Relaxed structures: amorphous Fe57Co21Ta12Mo10

A learned potential made each cell by melting and quenching, and DFT then relaxed it at 0 K.

A cell of the glass, with its volume free (Co20Fe56Mo10Ta12), relaxed in r2SCAN:
98
Lattice="10.7974 0 0 0 10.7974 0 0 0 10.7974" pbc="T T T"
Fe 10.192 1.008 0.224
Mo 0.154 5.413 0.303
Fe 6.974 3.668 0.469
Co 5.65 10.477 0.463
Fe 2.929 5.715 0.585
Mo 7.746 8.448 0.705
Ta 1.383 3.188 0.794
Fe 9.453 3.303 0.873
Fe 5.489 5.491 0.912
Ta 4.726 7.961 1.131
Fe 10.409 7.818 1.389
Mo 7.777 1.344 1.514
Fe 2.813 1.356 1.46
Ta 8.335 5.742 1.456
Mo 1.048 10.118 1.507
Fe 5.246 1.736 1.561
Co 2.178 7.827 1.656
Co 9.305 10.107 1.679
Fe 3.638 3.897 2.145
Fe 3.859 10.188 2.245
Fe 1.81 5.592 2.633
Fe 10.471 4.539 2.713
Ta 10.406 1.586 2.751
Co 4.19 6.145 2.833
Fe 6.569 7.08 2.794
Ta 6.488 9.879 2.787
Ta 6.107 3.956 3.001
Co 8.428 3.211 3.218
Fe 8.686 8.398 3.255
Co 0.24 7.388 3.62
Fe 2.061 0.649 3.658
Fe 4.174 2.073 3.677
Ta 1.658 3.146 3.793
Fe 2.229 9.081 3.776
Co 6.502 1.364 3.906
Fe 8.694 0.122 3.951
Co 10.78 9.939 3.956
Mo 8.783 5.926 4.06
Fe 4.877 8.236 4.201
Fe 2.789 6.987 4.545
Fe 5.747 5.769 4.606
Fe 0.916 5.513 4.814
Mo 4.321 10.605 4.803
Fe 10.065 3.664 4.965
Ta 3.527 4.662 5.037
Co 0.169 1.537 5.273
Mo 8.244 1.867 5.549
Fe 5.664 3.106 5.519
Fe 7.193 9.949 5.477
Fe 9.222 8.358 5.586
Fe 7.783 4.428 5.761
Mo 7.084 7.253 5.769
Fe 0.786 8.293 5.774
Co 1.688 10.574 5.805
Ta 3.049 2.004 6.101
Fe 3.12 8.816 6.19
Mo 9.936 5.978 6.298
Fe 5.764 0.898 6.434
Fe 9.906 10.452 6.399
Fe 4.355 6.824 6.486
Fe 1.177 3.873 6.851
Co 5.784 4.966 6.917
Co 5.434 9.181 6.928
Mo 1.958 6.513 7.269
Co 9.605 3.288 7.377
Fe 0.777 1.306 7.517
Fe 7.753 0.653 7.746
Fe 3.616 4.465 7.694
Co 3.339 0.082 7.804
Fe 7.233 3.086 7.75
Fe 8.107 5.865 7.887
Fe 10.345 7.969 7.939
Fe 4.883 2.38 8.048
Fe 1.34 9.553 8.032
Fe 5.976 7.037 8.118
Ta 7.955 8.862 8.103
Fe 3.707 8.505 8.519
Fe 10.666 5.472 8.562
Co 9.903 0.296 8.722
Fe 2.476 2.482 8.749
Co 5.526 10.723 8.733
Co 6.089 4.544 9.179
Fe 0.063 3.008 9.35
Co 1.986 4.776 9.364
Fe 4.18 6.276 9.428
Fe 8.548 2.177 9.657
Fe 8.719 4.597 9.749
Fe 5.81 8.684 9.745
Fe 1.462 0.495 9.873
Fe 9.318 7.051 9.938
Fe 6.233 1.792 9.971
Ta 1.491 7.575 9.967
Co 3.885 1.084 10.137
Co 6.917 6.474 10.175
Fe 10.132 9.353 10.207
Fe 7.831 10.605 10.185
Ta 4.18 3.58 10.421
Fe 3.153 9.641 10.642

A cell of the glass, with its volume free (Co22Fe58Mo10Ta12), relaxed in r2SCAN:
102
Lattice="10.9336 0 0 0 10.9336 0 0 0 10.9336" pbc="T T T"
Co 2.275 3.114 0.105
Fe 6.058 4.732 0.139
Co 4.354 9.544 0.065
Mo 5.059 7.14 0.185
Co 10.042 5.962 0.394
Mo 7.585 0.981 0.535
Fe 7.046 9.291 0.647
Fe 3.224 5.504 0.956
Fe 5.201 0.724 1.144
Fe 7.531 6.682 1.089
Fe 9.937 1.725 1.178
Fe 9.698 8.203 1.165
Fe 2.796 0.411 1.354
Fe 0.539 10.351 1.431
Co 6.33 2.871 1.547
Ta 8.56 4.148 1.585
Ta 2.561 8.614 1.675
Fe 0.891 4.4 1.845
Fe 0.949 6.728 1.759
Ta 3.871 3.222 1.98
Co 8.967 10.372 2.084
Mo 1.231 1.896 2.282
Co 5.336 5.376 2.354
Ta 5.382 7.986 2.651
Fe 9.529 6.215 2.777
Co 4.179 10.191 2.786
Fe 8.098 8.326 2.864
Fe 6.635 10.387 2.885
Ta 8.133 1.685 3.262
Fe 2.978 5.735 3.281
Ta 10.866 8.621 3.446
Co 10.5 0.476 3.464
Fe 10.386 3.196 3.516
Fe 5.544 1.615 3.577
Fe 6.66 3.91 3.667
Co 1.806 10.373 3.689
Fe 7.209 6.231 3.758
Fe 3.213 1.374 4.008
Fe 1.948 3.606 4.074
Fe 0.508 5.854 4.133
Fe 2.739 8.029 4.115
Fe 8.871 10.106 4.524
Fe 4.833 6.65 4.796
Fe 6.861 8.601 4.818
Ta 4.441 3.885 4.852
Fe 8.873 4.505 4.918
Fe 0.988 1.413 5.006
Mo 4.721 9.785 5.054
Mo 9.154 7.359 5.224
Fe 6.983 0.237 5.266
Fe 9.509 1.796 5.418
Co 0.277 3.651 5.738
Fe 2.319 5.593 5.67
Co 4.793 1.289 5.801
Fe 0.98 7.906 5.764
Ta 6.937 2.657 5.991
Fe 2.445 10.441 6.007
Fe 6.65 5.26 6.129
Fe 10.821 10.192 6.071
Fe 2.636 2.515 6.384
Fe 3.363 7.959 6.404
Fe 10.661 5.732 6.518
Mo 5.905 7.85 6.885
Fe 4.304 5.671 7.035
Mo 8.313 9.143 7.03
Co 8.644 0.698 7.22
Co 4.678 3.4 7.417
Fe 6.184 10.59 7.375
Fe 8.37 6.289 7.477
Ta 0.142 1.775 7.647
Fe 10.456 7.928 7.617
Ta 9.054 3.698 7.764
Fe 1.107 4.234 7.912
Fe 4.357 1.196 8.018
Co 1.685 8.999 7.979
Mo 1.802 6.559 8.078
Co 1.998 0.38 8.184
Fe 3.979 9.79 8.22
Co 6.56 4.218 8.466
Fe 6.898 1.806 8.594
Fe 10.489 10.196 8.577
Fe 4.108 7.527 8.706
Fe 2.549 2.65 8.854
Co 10.35 5.815 8.913
Fe 6.341 6.402 9.044
Fe 6.176 8.769 9.24
Fe 7.939 10.48 9.245
Co 9.323 1.435 9.506
Ta 3.875 4.925 9.509
Ta 8.658 7.934 9.648
Co 5.721 0.093 9.801
Fe 8.271 5.298 9.965
Co 3.494 0.879 10.176
Co 5.138 2.601 10.175
Mo 10.501 3.509 10.206
Mo 0.368 7.964 10.177
Fe 1.997 9.92 10.235
Co 7.801 3.099 10.334
Fe 0.832 1.144 10.361
Fe 1.296 5.348 10.379
Fe 2.647 7.39 10.461
Fe 9.727 10.299 10.81

A cell of the glass, with its volume free (Co20Fe56Mo10Ta12), relaxed in r2SCAN:
98
Lattice="10.804 0 0 0 10.804 0 0 0 10.804" pbc="T T T"
Fe 2.792 2.912 0.009
Fe 0.265 2.065 0.141
Fe 5.159 4.525 0.092
Fe 0.944 4.73 0.309
Co 8.325 10.155 0.458
Co 4.708 7.076 0.843
Co 6.227 0.445 0.964
Fe 1.944 0.714 0.965
Co 8.658 1.892 1.046
Ta 7.577 6.289 1.173
Fe 2.361 7.24 1.232
Fe 10.651 6.703 1.438
Fe 3.159 4.995 1.456
Fe 10.303 0.107 1.55
Ta 9.604 4.125 1.737
Fe 1.034 9.164 1.726
Mo 6.845 3.225 1.768
Mo 4.373 2.512 1.854
Ta 3.865 10.238 2.078
Fe 1.648 3 2.187
Ta 9.011 8.562 2.429
Mo 6.283 8.936 2.439
Mo 5.466 5.317 2.544
Co 8.163 0.303 2.65
Co 10.411 1.965 2.944
Fe 1.259 5.342 3.022
Co 5.932 0.781 3.236
Fe 1.536 0.655 3.32
Co 9.53 6.156 3.445
Ta 3.961 7.371 3.423
Co 0.754 7.595 3.579
Fe 3.44 4.262 3.748
Fe 7.681 4.704 3.697
Fe 8.089 2.14 4.037
Fe 2.373 9.24 4.017
Fe 10.511 10.031 3.995
Fe 5.705 3.183 4.063
Fe 7.257 7.158 4.137
Fe 3.627 1.602 4.228
Co 9.795 3.885 4.433
Fe 4.625 10.033 4.688
Mo 1.436 3.173 4.798
Ta 7.66 9.979 4.839
Co 5.43 5.502 5.013
Fe 9.588 7.989 5.074
Fe 10.163 1.404 5.295
Fe 2.882 6.053 5.337
Fe 5.971 1.301 5.476
Co 5.49 7.944 5.536
Ta 0.341 5.788 5.663
Mo 1.613 0.08 5.794
Fe 8.668 5.824 5.752
Co 1.048 8.36 5.826
Ta 7.396 3.568 6.131
Ta 4.288 3.592 6.187
Fe 3.469 8.697 6.529
Fe 9.988 9.947 6.518
Co 7.758 8.144 6.576
Mo 3.745 0.802 6.824
Fe 5.909 10.144 6.828
Fe 8.078 0.939 6.873
Co 1.74 2.251 6.938
Fe 10.261 3.447 6.917
Fe 6.594 6.11 6.926
Fe 2.149 4.553 7.153
Fe 4.276 6.272 7.38
Fe 1.927 6.984 7.606
Fe 5.799 1.888 7.767
Ta 10.14 7.635 7.891
Fe 8.784 5.026 7.98
Mo 10.521 1.126 8.057
Fe 1.638 9.413 8.051
Fe 5.774 8.289 8.19
Fe 5.894 4.325 8.44
Fe 7.903 2.706 8.484
Mo 8.35 9.501 8.55
Fe 0.395 5.333 8.552
Co 4.048 10.055 8.621
Fe 3.751 2.917 8.661
Fe 1.276 3.213 9.002
Fe 7.784 6.864 9.023
Fe 2.138 0.904 9.154
Fe 3.505 7.857 9.223
Mo 6.452 0.021 9.287
Ta 2.991 5.383 9.612
Co 5.623 6.415 9.609
Fe 9.814 3.54 9.678
Fe 8.812 1.078 9.823
Fe 1.024 7.443 10.027
Ta 0.079 10.085 9.984
Fe 5.962 2.362 10.217
Co 9.642 5.844 10.233
Fe 7.629 4.323 10.287
Co 4.118 0.827 10.491
Fe 9.4 8.08 10.629
Fe 2.542 9.528 10.557
Fe 6.961 8.428 10.691
Co 4.885 9.267 10.754

A cell of the glass, with its volume free (Co22Fe58Mo10Ta12), relaxed in r2SCAN:
102
Lattice="10.9469 0 0 0 10.9469 0 0 0 10.9469" pbc="T T T"
Co 6.83 6.98 0.039
Co 6.192 2.6 0.268
Ta 10.615 1.373 0.52
Fe 2.211 1.04 0.636
Fe 8.427 2.588 0.611
Co 3.734 2.967 0.633
Co 7.935 4.956 0.612
Fe 9.617 6.724 0.651
Fe 9.811 9.411 0.68
Ta 4.793 0.418 0.922
Ta 5.346 4.927 0.918
Fe 0.927 7.777 0.891
Co 3.041 9.112 0.862
Fe 3.008 6.092 1.012
Co 1.632 3.51 1.344
Fe 10.342 4.068 1.382
Fe 4.885 7.73 1.37
Fe 6.637 9.633 1.598
Co 7.22 1.319 2.192
Fe 9.251 0.136 2.299
Fe 0.915 5.813 2.341
Co 6.947 6.609 2.307
Ta 1.038 10.168 2.331
Fe 8.502 8.4 2.403
Fe 7.24 3.871 2.639
Fe 5.162 2.697 2.668
Fe 3.082 1.48 2.919
Fe 0.648 1.879 2.944
Fe 2.49 7.513 2.882
Fe 9.304 2.666 3.034
Fe 3.107 4.109 2.974
Ta 9.207 5.647 3.036
Co 10.719 7.939 2.958
Fe 4.565 6.086 3.239
Ta 3.772 9.733 3.33
Co 5.618 0.301 3.405
Fe 6.158 8.303 3.743
Fe 0.47 4.124 3.85
Co 7.664 10.156 3.873
Fe 10.117 9.811 4.348
Co 8.968 1.009 4.643
Ta 6.599 5.587 4.706
Mo 6.836 2.372 4.777
Fe 0.141 6.446 4.758
Mo 1.605 0.373 4.889
Fe 4.642 3.847 4.97
Mo 8.635 7.516 4.978
Fe 4.265 7.648 5.021
Ta 1.592 8.602 4.97
Fe 4.233 1.237 5.17
Fe 2.336 2.896 5.16
Mo 8.905 4.255 5.244
Ta 2.696 5.655 5.226
Fe 10.774 2.43 5.341
Mo 5.739 10.101 5.653
Fe 3.355 9.985 5.897
Fe 0.578 4.644 6.295
Fe 6.487 7.851 6.276
Fe 8.359 10.18 6.277
Co 10.471 8.705 6.545
Mo 10.68 0.368 6.782
Fe 8.726 1.937 6.858
Fe 6.799 3.685 6.941
Co 10.004 6.355 6.986
Co 7.711 5.921 7.084
Fe 6.617 1.025 7.17
Co 2.457 1.24 7.192
Fe 4.723 2.516 7.223
Mo 5.108 5.543 7.165
Fe 1.254 7.153 7.154
Fe 2.651 3.702 7.565
Co 0.378 2.806 7.705
Fe 8.588 8.147 7.71
Ta 4.23 8.263 7.654
Fe 4.418 10.943 7.746
Fe 9.237 4.164 7.775
Ta 1.607 9.647 7.792
Co 2.918 5.919 7.947
Fe 6.802 9.78 8.213
Fe 0.569 5.277 8.648
Fe 6.553 7.337 8.667
Fe 9.731 10.182 8.899
Fe 1.015 0.935 9.088
Co 9.637 1.686 9.121
Fe 7.448 2.549 9.077
Co 5.013 3.641 9.29
Fe 6.947 4.928 9.328
Co 8.898 6.261 9.338
Fe 10.69 7.825 9.286
Fe 3.265 1.999 9.426
Fe 5.541 1.011 9.464
Mo 2.488 7.638 9.73
Fe 3.234 10.443 9.737
Fe 4.693 6.301 9.762
Fe 1.059 3.141 10.034
Fe 9.684 4.016 10.036
Fe 2.909 4.67 9.991
Fe 8.185 8.62 10.149
Mo 5.313 9.149 10.17
Mo 0.964 9.87 10.494
Ta 7.721 0.212 10.641
Co 0.725 5.581 10.887
